Relaxed surfaces of MoIr2 (Cmcm)

Miller indices refer to the conventional cell with roughly a = 8.3 Å, b = 4.8 Å, c = 4.4 Å. A slab's termination, or an adsorbate's site, needn't be the most stable one. Unless it was free, the lattice is the bulk crystal's, which may come from another functional.

A (001) slab (16 Ir and 8 Mo atoms), relaxed in r2SCAN:
24
Lattice="4.8006 0 0 2.3626 4.179 0 0 0 29.8015" pbc="T T F"
Ir 3.19 0.012 7.357
Ir 5.583 1.408 7.357
Mo 3.178 2.781 7.362
Ir 1.598 0.014 9.447
Mo 3.98 1.407 9.449
Ir 6.364 2.795 9.447
Ir 0.82 1.392 11.636
Mo 3.16 2.812 11.645
Ir 5.548 4.15 11.636
Ir 1.61 0.028 13.818
Mo 3.996 1.379 13.81
Ir 6.347 2.791 13.818
Ir 0.816 1.388 15.983
Mo 3.167 2.8 15.991
Ir 5.553 4.151 15.983
Ir 1.615 0.029 18.166
Mo 4.003 1.367 18.157
Ir 6.343 2.787 18.166
Ir 0.799 1.384 20.354
Mo 3.183 2.772 20.353
Ir 5.565 4.165 20.354
Mo 3.985 1.398 22.439
Ir 1.581 2.771 22.444
Ir 3.973 4.167 22.444

A (010) slab (20 Ir and 10 Mo atoms), relaxed in r2SCAN:
30
Lattice="4.349 0 0 0 8.293 0 0 0 25.1038" pbc="T T F"
Ir 3.262 2.826 7.442
Ir 3.262 5.467 7.442
Mo 3.262 0 7.495
Ir 1.087 1.381 8.115
Mo 1.087 4.147 8.105
Ir 1.087 6.912 8.115
Ir 3.262 1.387 9.719
Ir 3.262 6.906 9.719
Mo 3.262 4.147 9.788
Mo 1.087 0 10.484
Ir 1.087 2.766 10.534
Ir 1.087 5.527 10.534
Ir 3.262 2.747 12.146
Ir 3.262 5.546 12.146
Mo 3.262 0 12.193
Mo 1.087 4.147 12.911
Ir 1.087 1.399 12.957
Ir 1.087 6.894 12.957
Ir 3.262 1.381 14.57
Mo 3.262 4.147 14.62
Ir 3.262 6.912 14.57
Mo 1.087 0 15.316
Ir 1.087 2.76 15.385
Ir 1.087 5.533 15.385
Mo 3.262 0 16.999
Ir 3.262 2.766 16.989
Ir 3.262 5.528 16.989
Mo 1.087 4.147 17.609
Ir 1.087 1.321 17.662
Ir 1.087 6.972 17.662

A (310) slab (20 Ir and 10 Mo atoms), relaxed in r2SCAN:
30
Lattice="4.349 0 0 0 8.3583 0 0 0 25.0008" pbc="T T F"
Ir 1.087 0.037 7.412
Ir 1.087 2.699 7.449
Mo 1.087 5.524 7.432
Ir 3.262 1.423 8.029
Ir 3.262 4.188 8.073
Mo 3.262 7.015 8.176
Mo 1.087 1.381 9.695
Ir 1.087 4.191 9.688
Ir 1.087 6.96 9.725
Ir 3.262 5.576 10.445
Mo 3.262 2.807 10.515
Ir 3.262 8.335 10.508
Ir 1.087 0.05 12.107
Ir 1.087 2.803 12.131
Mo 1.087 5.586 12.09
Ir 3.262 1.441 12.87
Ir 3.262 4.194 12.894
Mo 3.262 7.016 12.91
Mo 1.087 1.438 14.486
Ir 1.087 4.268 14.492
Ir 1.087 7.026 14.555
Ir 3.262 0.053 15.313
Mo 3.262 2.864 15.306
Ir 3.262 5.642 15.276
Mo 1.087 5.587 16.825
Ir 1.087 0.056 16.927
Ir 1.087 2.822 16.972
Ir 3.262 1.545 17.552
Ir 3.262 4.207 17.589
Mo 3.262 7.078 17.569

A (311) slab (20 Ir and 10 Mo atoms), relaxed in r2SCAN:
30
Lattice="6.4776 0 0 -1.1131 6.4096 0 0 0 23.3891" pbc="T T F"
Ir 4.238 0.075 7.434
Mo -0.372 2.173 7.442
Ir 1.375 4.343 7.405
Ir 1.672 0.442 7.691
Ir 3.463 2.599 7.671
Mo 5.19 4.822 7.73
Ir 6.073 0.414 9.406
Ir 1.338 2.557 9.389
Mo 3.15 4.621 9.415
Mo 3.406 0.841 9.748
Ir 0.466 5.081 9.745
Ir 5.201 2.932 9.753
Mo 1.327 0.683 11.535
Ir 3.138 2.863 11.53
Ir 4.898 4.988 11.504
Ir 5.146 1.102 11.859
Mo 0.48 3.283 11.854
Ir 2.273 5.387 11.885
Ir 3.084 1.034 13.636
Mo 4.878 3.125 13.641
Ir 0.228 5.295 13.644
Ir 0.468 1.409 14
Ir 2.211 3.552 13.983
Mo 4.021 5.755 13.974
Ir 4.822 1.367 15.718
Ir 0.135 3.524 15.698
Mo 1.981 5.553 15.659
Mo 2.178 1.793 15.947
Ir 4.047 3.89 15.955
Ir -0.682 6.032 15.984
